Relaxed structures from a DFT study of the MnP-type NiSi(010) / 15.8 O atoms per nm² / MnP-type NiSi(010) junction

They can include metastable forms and reference structures, such as a clean host or a free molecule. Learned potentials proposed many of the starting structures, and made any amorphous part.

The stack (Ni63O9Si63), relaxed in r2SCAN under constraints:
135
Lattice="7.5598 0 0 0.6486 7.5319 0 0 0 41" pbc="T T F"
Si 1.579 0.156 6.5
Si 6.043 0.783 6.5
Ni 2.607 2.285 6.5
Ni 0.377 3.708 6.5
Si 5.684 3.922 6.5
Si 2.587 4.549 6.5
Ni 6.711 6.051 6.5
Ni 4.482 7.474 6.5
Ni 0 0 8.172
Si 4.124 1.502 8.172
Si 1.027 2.13 8.172
Ni 6.333 2.343 8.172
Ni 4.104 3.766 8.172
Si 0.668 5.268 8.172
Si 5.132 5.896 8.172
Ni 2.878 6.109 8.172
Si 1.579 0.156 9.844
Si 6.043 0.783 9.844
Ni 2.607 2.285 9.844
Ni 0.377 3.708 9.844
Si 5.684 3.922 9.844
Si 2.587 4.549 9.844
Ni 6.711 6.051 9.844
Ni 4.482 7.474 9.844
Ni 7.554 0.007 11.523
Si 4.117 1.508 11.511
Si 1.019 2.111 11.503
Ni 6.327 2.347 11.503
Ni 4.105 3.774 11.511
Si 0.684 5.278 11.508
Si 5.128 5.894 11.509
Ni 2.87 6.115 11.507
Ni 0.408 3.705 13.137
Si 1.547 0.117 13.244
Si 5.991 0.777 13.172
Ni 2.574 2.287 13.175
Si 5.731 3.922 13.178
Si 2.649 4.563 13.218
Ni 6.716 6.058 13.162
Ni 4.448 7.466 13.156
Si 0.966 2.087 14.836
Ni 6.228 2.277 14.825
Ni 4.201 3.81 14.802
Si 0.744 5.286 14.761
Si 3.921 1.53 14.852
Si 5.126 5.962 14.864
Ni 2.851 6.108 14.941
Ni 8.144 7.531 14.92
Ni 0.629 3.752 16.295
Ni 6.801 5.893 16.35
Si 5.686 0.496 16.415
Si 2.756 4.012 16.527
Ni 4.177 7.522 16.486
Si 6.066 3.754 16.752
Si 1.855 7.31 16.823
Ni 2.052 1.872 16.921
Ni 4.409 2.315 16.988
Ni 4.464 5.187 17.015
Ni 7.265 1.776 17.067
O 1.208 6.344 17.997
Si 3.376 1.436 18.981
Si 0.49 2.578 19.04
Si 4.265 5.783 19.169
O 0.475 4.201 19.385
Si 1.329 5.57 19.425
O 4.194 7.408 19.424
O 1.934 1.984 19.549
O 2.85 5.193 19.765
O 4.436 2.204 19.97
O 7.003 1.996 20.158
O 5.317 5.233 20.329
O 0.789 6.645 20.505
Si 5.636 1.928 21.01
Si 5.381 5.007 21.936
Si 0.715 6.905 22.111
Si 7.718 3.889 22.601
Ni 5.624 0.447 22.666
Ni 5.534 2.951 22.999
Si 7.442 1.6 23.365
Ni 1.952 2.693 23.386
Ni 1.721 5.304 23.379
Ni 6.832 5.794 23.366
Si 3.668 1.131 23.482
Si 3.669 4.198 23.596
Ni 4.44 6.347 23.631
Ni 1.575 0.202 23.715
Ni 7.26 3.902 24.871
Ni 5.115 0.23 25.341
Ni 3.984 2.564 25.282
Si 2.864 6.163 25.332
Si 1.771 1.735 25.444
Si 6.159 2.148 25.442
Si 5.772 5.544 25.369
Ni 0.564 6.363 25.457
Ni 1.96 4.027 25.551
Si 6.782 0.326 27.016
Si 3.73 1.031 27.034
Ni 5.683 3.931 27.02
Si 7.902 4.776 27.041
Ni 1.515 0.159 27.06
Ni 0.284 2.486 27.06
Si 3.467 4.166 27.101
Ni 4.416 6.297 27.107
Ni 5.251 0.225 28.741
Si 1.812 1.728 28.717
Si 6.282 2.345 28.724
Ni 4.037 2.564 28.733
Ni 1.81 3.993 28.722
Si 5.945 5.48 28.716
Si 2.824 6.123 28.739
Ni 0.571 6.338 28.721
Ni 1.535 0.166 30.395
Si 6.841 0.379 30.395
Si 3.745 1.007 30.395
Ni 0.308 2.509 30.395
Ni 5.639 3.932 30.395
Si 3.385 4.145 30.395
Si 7.849 4.773 30.395
Ni 4.412 6.275 30.395
Ni 5.261 0.224 32.067
Si 1.825 1.726 32.067
Si 6.289 2.354 32.067
Ni 4.035 2.567 32.067
Ni 1.806 3.99 32.067
Si 5.929 5.492 32.067
Si 2.833 6.12 32.067
Ni 0.579 6.333 32.067
Ni 1.535 0.166 33.739
Si 6.841 0.379 33.739
Si 3.745 1.007 33.739
Ni 0.308 2.509 33.739
Ni 5.639 3.932 33.739
Si 3.385 4.145 33.739
Si 7.849 4.773 33.739
Ni 4.412 6.275 33.739

The stack (Ni60O9Si60), relaxed in r2SCAN under constraints:
129
Lattice="7.5598 0 0 0.6486 7.5319 0 0 0 41" pbc="T T F"
Si 1.579 0.156 6.5
Si 6.043 0.783 6.5
Ni 2.607 2.285 6.5
Ni 0.377 3.708 6.5
Si 5.684 3.922 6.5
Si 2.587 4.549 6.5
Ni 6.711 6.051 6.5
Ni 4.482 7.474 6.5
Ni 0 0 8.172
Si 4.124 1.502 8.172
Si 1.027 2.13 8.172
Ni 6.333 2.343 8.172
Ni 4.104 3.766 8.172
Si 0.668 5.268 8.172
Si 5.132 5.896 8.172
Ni 2.878 6.109 8.172
Si 1.579 0.156 9.844
Si 6.043 0.783 9.844
Ni 2.607 2.285 9.844
Ni 0.377 3.708 9.844
Si 5.684 3.922 9.844
Si 2.587 4.549 9.844
Ni 6.711 6.051 9.844
Ni 4.482 7.474 9.844
Ni 0.005 0.005 11.512
Si 1.022 2.127 11.502
Ni 6.348 2.332 11.453
Ni 4.106 3.777 11.535
Si 0.679 5.248 11.515
Si 5.105 5.959 11.521
Ni 2.857 6.131 11.528
Si 4.099 1.483 11.565
Si 5.824 3.943 13.029
Si 2.536 4.541 13.147
Ni 6.75 6.056 13.094
Si 1.555 0.193 13.235
Si 6.004 0.806 13.15
Ni 2.565 2.274 13.151
Ni 0.42 3.671 13.227
Ni 3.84 0.011 13.345
Ni 4.222 3.815 14.445
Ni 2.898 6.107 14.673
Si 5.179 5.815 14.763
Ni 8.094 7.514 14.76
Si 0.865 1.977 14.946
Ni 6.141 2.261 14.888
Si 0.771 5.286 14.935
Si 3.788 1.724 15.088
Ni 2.247 3.546 15.532
Ni 7.615 3.646 16.274
Ni 4.617 7.443 16.257
Si 5.389 3.955 16.405
Ni 6.702 5.932 16.368
Si 6.014 0.685 16.485
O 6.72 1.022 17.938
Si 1.14 4.496 18.027
O 1.763 0.642 18.124
O 0.673 6.103 18.07
Si 3.395 0.682 18.28
Si 4.159 3.732 18.395
O 2.733 4.533 18.48
Si 0.327 0.096 18.589
O 3.849 2.179 18.749
O 7.84 3.81 19.281
O 5.228 4.297 19.515
O 4.387 7.271 19.593
O 0.193 0.173 20.172
Si 6.628 4.101 20.34
Si 4.27 7.308 21.229
Si 0.985 7.297 21.744
Ni 7.495 5.156 22.148
Ni 2.241 1.192 22.424
Si 4.467 1.681 22.413
Ni 6.075 3.268 22.407
Si 1.122 3.224 22.526
Ni 6.331 7.343 22.522
Si 5.045 5.442 22.574
Ni 2.794 6.175 22.61
Ni 3.549 3.679 22.83
Ni 7.459 1.407 23.261
Ni 0.774 6.35 24.063
Ni 3.667 0.031 24.367
Si 2.224 4.674 24.388
Si 1.509 0.37 24.543
Si 5.199 3.815 24.522
Ni 7.511 3.759 24.532
Si 5.779 0.71 24.614
Ni 2.264 2.438 24.632
Ni 6.122 5.905 24.585
Si 3.761 1.524 26.14
Si 0.652 2.238 26.174
Ni 5.949 2.382 26.202
Ni 3.666 3.824 26.226
Si 7.775 5.324 26.172
Si 4.664 5.942 26.202
Ni 2.446 6.183 26.162
Ni 7.225 0.074 26.259
Si 2.159 4.625 27.849
Si 1.216 0.234 27.884
Si 5.654 0.827 27.855
Ni 2.224 2.35 27.871
Ni 7.533 3.763 27.854
Si 5.27 3.979 27.856
Ni 6.302 6.096 27.86
Ni 4.096 7.53 27.864
Ni 7.16 0.06 29.528
Si 3.723 1.563 29.528
Si 0.627 2.19 29.528
Ni 5.933 2.403 29.528
Ni 3.704 3.826 29.528
Si 7.828 5.329 29.528
Si 4.731 5.956 29.528
Ni 2.478 6.169 29.528
Ni 3.433 0.002 31.2
Si 1.179 0.216 31.2
Si 5.643 0.843 31.2
Ni 2.206 2.346 31.2
Ni 7.537 3.768 31.2
Si 5.283 3.982 31.2
Si 2.187 4.609 31.2
Ni 6.311 6.111 31.2
Ni 7.16 0.06 32.872
Si 3.723 1.563 32.872
Si 0.627 2.19 32.872
Ni 5.933 2.403 32.872
Ni 3.704 3.826 32.872
Si 7.828 5.329 32.872
Si 4.731 5.956 32.872
Ni 2.478 6.169 32.872

The stack (Ni61O9Si61), relaxed in r2SCAN under constraints:
131
Lattice="7.5598 0 0 0.6486 7.5319 0 0 0 41" pbc="T T F"
Si 1.579 0.156 6.5
Si 6.043 0.783 6.5
Ni 2.607 2.285 6.5
Ni 0.377 3.708 6.5
Si 5.684 3.922 6.5
Si 2.587 4.549 6.5
Ni 6.711 6.051 6.5
Ni 4.482 7.474 6.5
Ni 0 0 8.172
Si 4.124 1.502 8.172
Si 1.027 2.13 8.172
Ni 6.333 2.343 8.172
Ni 4.104 3.766 8.172
Si 0.668 5.268 8.172
Si 5.132 5.896 8.172
Ni 2.878 6.109 8.172
Si 1.579 0.156 9.844
Si 6.043 0.783 9.844
Ni 2.607 2.285 9.844
Ni 0.377 3.708 9.844
Si 5.684 3.922 9.844
Si 2.587 4.549 9.844
Ni 6.711 6.051 9.844
Ni 4.482 7.474 9.844
Ni 7.559 0.006 11.491
Si 4.145 1.5 11.496
Si 1.018 2.123 11.506
Ni 6.332 2.359 11.495
Ni 4.102 3.771 11.506
Si 0.674 5.284 11.504
Si 5.13 5.898 11.514
Ni 2.871 6.109 11.533
Ni 2.625 2.282 13.115
Si 1.585 0.163 13.192
Si 6.056 0.762 13.158
Ni 0.373 3.755 13.158
Si 5.669 3.931 13.193
Si 2.588 4.548 13.234
Ni 6.705 6.045 13.179
Ni 4.506 7.465 13.156
Ni 6.385 2.362 14.712
Si 4.188 1.55 14.769
Si 1.084 2.275 14.758
Ni 4.08 3.775 14.802
Ni 2.828 6.139 14.81
Ni 0.054 0.032 14.896
Si 0.663 5.292 14.896
Si 5.08 5.779 14.868
Ni 4.557 7.447 16.226
Ni 2.623 2.107 16.376
Si 6.064 0.646 16.457
Ni 6.674 6.031 16.494
Si 1.657 0.033 16.559
Si 6.585 3.886 16.596
Ni 0.259 2.006 16.809
Ni 4.999 2.429 16.842
O 1.762 6.772 17.891
O 2.111 4.176 18.402
Si 1.671 2.612 18.591
Si 5.624 6.344 18.658
Si 2.459 5.674 18.844
O 4.043 5.919 18.8
Si 4.612 1.853 18.963
O 2.99 1.834 19.223
O 5.118 0.317 19.337
O 6.3 5.287 19.735
O 0.674 2.464 19.896
O 5.235 2.872 20.124
O 1.772 5.926 20.28
Si 5.887 4.177 20.859
Si 0.92 2.434 21.524
Si 1.29 5.47 21.748
Ni 7.301 4.014 22.538
Si 0.569 0.408 22.659
Ni 2.676 1.227 22.768
Ni 5.986 1.393 22.791
Ni 2.245 3.777 22.786
Ni 7.233 6.442 22.942
Si 5.027 7.168 22.895
Ni 5.024 4.876 22.994
Si 4.229 2.789 23.233
Ni 2.829 6.311 23.233
Ni 0.292 2.339 24.269
Si 6.34 4.006 24.7
Si 3.403 4.708 24.748
Si 6.657 0.588 24.83
Ni 4.465 1.049 24.836
Ni 1.015 4.862 24.776
Si 2.231 0.35 24.858
Ni 2.504 2.6 24.977
Ni 6.171 6.202 25.022
Ni 6.179 2.426 26.427
Si 0.819 3.292 26.435
Ni 2.636 6.195 26.428
Ni 0.744 0.984 26.492
Si 7.937 6.337 26.466
Si 3.966 2.662 26.577
Ni 4.885 4.765 26.573
Si 4.785 7.07 26.55
Si 2.26 0.215 28.146
Si 6.426 3.956 28.141
Si 6.751 0.849 28.156
Ni 4.507 1.066 28.205
Ni 2.272 2.491 28.157
Si 3.289 4.63 28.171
Ni 1.045 4.83 28.156
Ni 6.381 6.245 28.167
Ni 0.779 1.003 29.833
Ni 6.11 2.426 29.833
Si 3.856 2.639 29.833
Si 0.76 3.267 29.833
Ni 4.884 4.769 29.833
Ni 2.654 6.192 29.833
Si 7.96 6.405 29.833
Si 4.864 7.033 29.833
Si 2.296 0.22 31.505
Si 6.76 0.847 31.505
Ni 4.506 1.061 31.505
Ni 2.277 2.484 31.505
Si 6.4 3.986 31.505
Si 3.304 4.613 31.505
Ni 1.051 4.827 31.505
Ni 6.381 6.25 31.505
Ni 0.779 1.003 33.177
Ni 6.11 2.426 33.177
Si 3.856 2.639 33.177
Si 0.76 3.267 33.177
Ni 4.884 4.769 33.177
Ni 2.654 6.192 33.177
Si 7.96 6.405 33.177
Si 4.864 7.033 33.177

The stack (Ni63O9Si63), relaxed in r2SCAN under constraints:
135
Lattice="7.5598 0 0 0.6486 7.5319 0 0 0 41" pbc="T T F"
Si 1.579 0.156 6.5
Si 6.043 0.783 6.5
Ni 2.607 2.285 6.5
Ni 0.377 3.708 6.5
Si 5.684 3.922 6.5
Si 2.587 4.549 6.5
Ni 6.711 6.051 6.5
Ni 4.482 7.474 6.5
Ni 0 0 8.172
Si 4.124 1.502 8.172
Si 1.027 2.13 8.172
Ni 6.333 2.343 8.172
Ni 4.104 3.766 8.172
Si 0.668 5.268 8.172
Si 5.132 5.896 8.172
Ni 2.878 6.109 8.172
Si 1.579 0.156 9.844
Si 6.043 0.783 9.844
Ni 2.607 2.285 9.844
Ni 0.377 3.708 9.844
Si 5.684 3.922 9.844
Si 2.587 4.549 9.844
Ni 6.711 6.051 9.844
Ni 4.482 7.474 9.844
Ni 0.001 0.017 11.522
Si 4.155 1.503 11.493
Si 1.029 2.128 11.517
Ni 6.335 2.36 11.51
Ni 4.099 3.766 11.508
Si 0.676 5.277 11.509
Si 5.086 5.879 11.467
Ni 2.858 6.117 11.522
Ni 2.657 2.278 13.134
Ni 6.64 6.08 13.083
Si 1.602 0.115 13.244
Si 6.061 0.809 13.212
Ni 0.38 3.725 13.167
Si 5.661 3.894 13.237
Si 2.64 4.552 13.237
Ni 4.5 7.477 13.158
Si 0.659 5.514 14.56
Si 1.061 2.123 14.729
Si 5.097 5.889 14.81
Si 4.145 1.496 14.859
Ni 6.346 2.355 14.881
Ni 4.061 3.776 14.881
Ni 0.087 0.125 15.011
Ni 2.81 6.071 15.024
Ni 1.111 3.973 15.972
Ni 6.851 6.037 16.253
Ni 2.515 1.952 16.457
Ni 4.48 7.432 16.458
Si 5.997 0.674 16.555
Si 6.559 3.877 16.799
Si 2.14 7.435 16.85
Ni 4.719 5.137 17.001
Ni 0.182 1.95 17.078
Ni 4.824 2.476 17.087
Si 2.981 3.96 17.248
O 1.501 6.595 18.15
O 2.03 4.069 18.816
Si 1.302 2.379 19.008
Si 4.839 6.076 19.041
Si 4.281 1.589 19.107
O 4.772 0.044 19.373
Si 1.918 5.662 19.392
O 2.672 1.613 19.483
O 5.751 5.026 19.922
O 3.386 6.077 19.884
O 5.03 2.485 20.256
O 0.461 2.495 20.395
O 0.861 5.69 20.583
Si 5.381 3.881 21.029
Si 0.374 2.45 22.049
Si 3.489 4.66 22.232
Si 0.635 5.384 22.192
Ni 6.566 3.926 22.934
Si 0.223 0.361 23.129
Ni 5.678 1.476 23.329
Ni 1.741 3.772 23.286
Ni 2.284 1.312 23.36
Ni 6.83 6.45 23.545
Si 4.691 7.318 23.549
Ni 2.496 6.298 23.6
Si 3.943 2.885 23.924
Ni 4.676 5.109 24.075
Ni 7.598 2.469 24.759
Si 6.225 4.173 25.337
Si 1.988 0.341 25.397
Si 6.442 0.719 25.369
Ni 0.755 5.077 25.4
Ni 4.227 1.149 25.468
Si 2.967 4.827 25.452
Ni 2.23 2.655 25.56
Ni 6.012 6.381 25.761
Ni 0.536 1.138 27.037
Ni 5.946 2.565 27.026
Si 0.584 3.437 27.014
Ni 4.615 4.885 27.114
Ni 2.389 6.343 27.139
Si 7.736 6.538 27.136
Si 3.714 2.777 27.163
Si 4.516 7.206 27.178
Si 6.537 1.019 28.748
Si 6.171 4.107 28.733
Si 2.021 0.393 28.783
Ni 4.275 1.214 28.816
Ni 2.033 2.643 28.758
Si 3.069 4.754 28.774
Ni 0.808 4.965 28.775
Ni 6.141 6.393 28.756
Ni 0.54 1.15 30.441
Ni 5.871 2.573 30.441
Si 3.617 2.786 30.441
Si 0.521 3.413 30.441
Ni 4.644 4.916 30.441
Ni 2.415 6.339 30.441
Si 7.721 6.552 30.441
Si 4.625 7.179 30.441
Si 2.057 0.367 32.113
Si 6.521 0.994 32.113
Ni 4.267 1.208 32.113
Ni 2.038 2.63 32.113
Si 6.161 4.133 32.113
Si 3.065 4.76 32.113
Ni 0.811 4.974 32.113
Ni 6.142 6.396 32.113
Ni 0.54 1.15 33.785
Ni 5.871 2.573 33.785
Si 3.617 2.786 33.785
Si 0.521 3.413 33.785
Ni 4.644 4.916 33.785
Ni 2.415 6.339 33.785
Si 7.721 6.552 33.785
Si 4.625 7.179 33.785

The stack (Ni62O9Si62), relaxed in r2SCAN under constraints:
133
Lattice="7.5598 0 0 0.6486 7.5319 0 0 0 41" pbc="T T F"
Si 1.579 0.156 6.5
Si 6.043 0.783 6.5
Ni 2.607 2.285 6.5
Ni 0.377 3.708 6.5
Si 5.684 3.922 6.5
Si 2.587 4.549 6.5
Ni 6.711 6.051 6.5
Ni 4.482 7.474 6.5
Ni 0 0 8.172
Si 4.124 1.502 8.172
Si 1.027 2.13 8.172
Ni 6.333 2.343 8.172
Ni 4.104 3.766 8.172
Si 0.668 5.268 8.172
Si 5.132 5.896 8.172
Ni 2.878 6.109 8.172
Si 1.579 0.156 9.844
Si 6.043 0.783 9.844
Ni 2.607 2.285 9.844
Ni 0.377 3.708 9.844
Si 5.684 3.922 9.844
Si 2.587 4.549 9.844
Ni 6.711 6.051 9.844
Ni 4.482 7.474 9.844
Ni 7.552 0.018 11.531
Si 4.143 1.493 11.519
Si 1.021 2.145 11.503
Ni 6.323 2.348 11.508
Ni 4.102 3.761 11.496
Si 0.641 5.281 11.528
Si 5.137 5.894 11.524
Ni 2.878 6.11 11.51
Si 1.618 0.194 13.139
Si 2.522 4.508 13.127
Si 6.078 0.818 13.236
Ni 2.617 2.287 13.158
Ni 0.34 3.703 13.18
Si 5.651 3.84 13.219
Ni 6.706 6.049 13.211
Ni 4.508 7.495 13.205
Si 4.993 5.744 14.683
Ni 2.803 6.07 14.683
Ni 0.153 0.036 14.773
Si 1 2.209 14.847
Ni 6.285 2.373 14.939
Ni 4.031 3.732 14.891
Si 3.979 1.481 14.984
Si 0.506 5.337 14.968
Ni 6.13 7.413 15.421
Si 1.964 0.047 16.419
Si 2.44 4.559 16.392
Ni 2.548 2.291 16.486
Ni 0.337 3.744 16.526
Si 5.557 3.898 16.739
Ni 4.184 5.823 16.839
Ni 0.233 1.366 16.901
Ni 4.978 1.738 17.109
Si 6.926 7.513 17.476
O 7.203 6.331 18.526
O 0.384 3.871 18.803
Si 0.763 2.24 18.867
Si 3.864 1.544 19.111
O 2.377 2.268 19.113
Si 3.806 6.006 19.076
Si 0.651 5.377 19.347
O 2.172 5.863 19.337
O 4.252 7.507 19.589
O 4.463 4.941 20.172
O 7.632 1.698 20.264
O 4.506 2.317 20.441
O 7.649 5.447 20.835
Si 4.634 3.731 21.248
Si 7.455 1.835 21.889
Si 7.532 4.863 22.321
Ni 6.057 3.345 22.924
Si 7.508 7.432 23.14
Ni 1.458 0.627 23.283
Ni 4.692 0.739 23.3
Ni 1.048 3.192 23.252
Si 3.771 6.543 23.417
Ni 3.779 4.269 23.463
Ni 6.015 5.85 23.558
Si 3.014 2.188 23.709
Ni 1.539 5.728 23.723
Ni 6.587 1.739 24.756
Si 5.099 3.417 25.146
Si 2.167 4.121 25.227
Ni 7.329 4.247 25.25
Si 5.379 0.001 25.356
Ni 3.187 0.457 25.354
Si 1.61 7.292 25.359
Ni 1.24 2.023 25.453
Ni 4.887 5.596 25.566
Ni 4.907 1.837 26.909
Si 7.111 2.693 26.928
Ni 1.367 5.591 26.922
Ni 7.031 0.385 26.994
Si 6.678 5.723 26.956
Si 2.687 2.064 27.074
Ni 3.604 4.159 27.079
Si 3.499 6.474 27.063
Si 5.152 3.351 28.635
Si 1.628 7.143 28.646
Si 5.473 0.253 28.652
Ni 3.228 0.467 28.71
Ni 0.994 1.888 28.658
Si 2.012 4.026 28.673
Ni 7.331 4.227 28.657
Ni 5.109 5.645 28.653
Ni 7.061 0.399 30.332
Ni 4.832 1.822 30.332
Si 2.578 2.035 30.332
Si 7.042 2.663 30.332
Ni 3.606 4.165 30.332
Ni 1.376 5.588 30.332
Si 6.683 5.801 30.332
Si 3.586 6.429 30.332
Si 5.482 0.244 32.004
Ni 3.228 0.457 32.004
Ni 0.999 1.88 32.004
Si 5.123 3.382 32.004
Si 2.026 4.009 32.004
Ni 7.332 4.223 32.004
Ni 5.103 5.646 32.004
Si 1.667 7.148 32.004
Ni 7.061 0.399 33.676
Ni 4.832 1.822 33.676
Si 2.578 2.035 33.676
Si 7.042 2.663 33.676
Ni 3.606 4.165 33.676
Ni 1.376 5.588 33.676
Si 6.683 5.801 33.676
Si 3.586 6.429 33.676

The stack (Ni61O9Si61), relaxed in r2SCAN under constraints:
131
Lattice="7.5598 0 0 0.6486 7.5319 0 0 0 41" pbc="T T F"
Si 1.579 0.156 6.5
Si 6.043 0.783 6.5
Ni 2.607 2.285 6.5
Ni 0.377 3.708 6.5
Si 5.684 3.922 6.5
Si 2.587 4.549 6.5
Ni 6.711 6.051 6.5
Ni 4.482 7.474 6.5
Ni 0 0 8.172
Si 4.124 1.502 8.172
Si 1.027 2.13 8.172
Ni 6.333 2.343 8.172
Ni 4.104 3.766 8.172
Si 0.668 5.268 8.172
Si 5.132 5.896 8.172
Ni 2.878 6.109 8.172
Si 1.579 0.156 9.844
Si 6.043 0.783 9.844
Ni 2.607 2.285 9.844
Ni 0.377 3.708 9.844
Si 5.684 3.922 9.844
Si 2.587 4.549 9.844
Ni 6.711 6.051 9.844
Ni 4.482 7.474 9.844
Ni 7.557 0.005 11.517
Si 4.138 1.504 11.505
Si 1.007 2.128 11.505
Ni 6.329 2.348 11.499
Ni 4.102 3.772 11.507
Si 0.673 5.263 11.517
Si 5.123 5.889 11.494
Ni 2.868 6.116 11.51
Ni 2.589 2.276 13.135
Ni 6.716 6.06 13.126
Ni 4.465 7.469 13.146
Si 1.55 0.132 13.23
Si 6.02 0.798 13.196
Ni 0.409 3.714 13.202
Si 5.742 3.934 13.16
Si 2.588 4.554 13.185
Ni 4.141 3.778 14.689
Ni 7.492 0.064 14.848
Si 3.985 1.489 14.802
Si 1.035 2.022 14.827
Si 0.73 5.385 14.836
Si 5.12 5.944 14.811
Ni 2.891 6.12 14.815
Ni 6.27 2.273 14.913
Ni 0.423 3.635 16.119
Si 2.489 4.204 16.292
Ni 6.73 6.019 16.315
Si 5.862 3.966 16.402
Ni 3.971 0.007 16.556
Si 6.083 0.731 16.644
Ni 4.265 2.458 16.768
Ni 4.211 5.238 16.985
O 6.73 1.083 18.112
Si 3.358 0.963 18.546
O 1.737 1.066 18.49
O 3.909 2.539 18.8
Si 3.843 4.221 18.942
Si 0.347 0.475 19.032
O 0.951 6.384 18.992
O 7.563 3.985 19.627
O 3.765 0.176 19.938
O 2.552 4.526 19.877
O 5.081 4.6 19.935
Si 1.088 5.167 20.088
O 0.129 0.948 20.553
Si 6.405 4.248 20.765
Si 3.676 0.214 21.579
Si 0.358 0.292 22.046
Ni 7.81 5.584 22.175
Ni 2.285 1.613 22.788
Si 4.557 2.093 22.776
Ni 6.108 3.766 22.846
Ni 5.733 0.168 22.873
Si 1.151 3.617 22.89
Ni 2.799 6.593 22.903
Si 5.034 5.881 22.971
Ni 3.585 4.078 23.22
Ni 7.47 1.83 23.661
Ni 0.766 6.734 24.346
Ni 3.676 0.425 24.686
Si 2.244 5.092 24.726
Si 1.517 0.741 24.876
Ni 7.538 4.185 24.875
Si 5.213 4.257 24.929
Si 5.771 1.12 24.964
Ni 2.259 2.834 24.995
Ni 6.144 6.338 24.986
Si 3.761 1.919 26.484
Si 0.646 2.641 26.518
Si 7.796 5.719 26.526
Ni 2.439 6.587 26.523
Ni 7.223 0.47 26.585
Ni 5.95 2.781 26.567
Ni 3.658 4.226 26.583
Si 4.651 6.345 26.566
Ni 3.443 0.401 28.218
Si 1.206 0.635 28.23
Si 5.654 1.221 28.21
Ni 2.22 2.747 28.212
Ni 7.532 4.16 28.211
Si 5.27 4.382 28.211
Si 2.155 5.023 28.209
Ni 6.303 6.495 28.208
Ni 7.158 0.46 29.881
Si 3.722 1.962 29.881
Si 0.626 2.59 29.881
Ni 5.932 2.803 29.881
Ni 3.703 4.226 29.881
Si 7.826 5.728 29.881
Si 4.73 6.356 29.881
Ni 2.476 6.569 29.881
Ni 3.432 0.402 31.553
Si 1.178 0.615 31.553
Si 5.642 1.243 31.553
Ni 2.205 2.745 31.553
Ni 7.536 4.168 31.553
Si 5.282 4.381 31.553
Si 2.186 5.009 31.553
Ni 6.309 6.511 31.553
Ni 7.158 0.46 33.225
Si 3.722 1.962 33.225
Si 0.626 2.59 33.225
Ni 5.932 2.803 33.225
Ni 3.703 4.226 33.225
Si 7.826 5.728 33.225
Si 4.73 6.356 33.225
Ni 2.476 6.569 33.225

One of the parted halves (Ni30O9Si33), relaxed in r2SCAN with the first 24 atoms held:
72
Lattice="7.5598 0 0 0.6486 7.5319 0 0 0 41" pbc="T T F"
Si 1.579 0.156 6.5
Si 6.043 0.783 6.5
Ni 2.607 2.285 6.5
Ni 0.377 3.708 6.5
Si 5.684 3.922 6.5
Si 2.587 4.549 6.5
Ni 6.711 6.051 6.5
Ni 4.482 7.474 6.5
Ni 0 0 8.172
Si 4.124 1.502 8.172
Si 1.027 2.13 8.172
Ni 6.333 2.343 8.172
Ni 4.104 3.766 8.172
Si 0.668 5.268 8.172
Si 5.132 5.896 8.172
Ni 2.878 6.109 8.172
Si 1.579 0.156 9.844
Si 6.043 0.783 9.844
Ni 2.607 2.285 9.844
Ni 0.377 3.708 9.844
Si 5.684 3.922 9.844
Si 2.587 4.549 9.844
Ni 6.711 6.051 9.844
Ni 4.482 7.474 9.844
Si 4.13 1.546 11.479
Si 1.042 2.12 11.532
Ni 6.347 2.36 11.504
Ni 4.083 3.787 11.513
Si 0.681 5.258 11.517
Si 5.122 5.886 11.491
Ni 2.859 6.103 11.525
Ni 0.659 7.522 11.513
Si 6.038 0.748 13.123
Ni 4.475 7.488 13.066
Si 1.587 0.096 13.233
Ni 2.594 2.286 13.218
Ni 0.389 3.712 13.19
Si 5.679 3.951 13.158
Ni 6.707 6.043 13.156
Si 2.586 4.573 13.273
Ni 6.333 2.336 14.681
Si 4.975 5.969 14.733
Si 4.143 1.503 14.767
Ni 4.138 3.773 14.809
Si 0.977 2.148 14.876
Si 0.622 5.208 14.912
Ni 0.686 7.52 14.872
Ni 2.718 5.945 15.228
Ni 6.65 6.159 16.196
Ni 2.582 2.186 16.343
Si 6.21 3.966 16.272
Si 6.039 0.842 16.38
Ni 3.91 0.019 16.479
Si 1.616 0.203 16.589
Ni 4.455 5.152 16.878
Si 2.455 4.268 17.001
Ni 7.427 2.398 17.159
Ni 4.713 2.466 17.209
O 1.065 0.004 18.107
O 1.797 4.606 18.45
Si 5.528 6.276 18.371
O 7.102 5.931 18.598
Si 4.072 1.412 19.195
Si 6.806 2.609 19.452
Si 0.715 5.221 19.471
O 5.302 7.424 19.479
Si 1.185 0.354 19.692
O 2.581 1.201 19.903
O 5.194 2.427 19.908
O 7.551 1.33 20.16
O 7.478 3.97 20.165
O 1.499 6.388 20.336
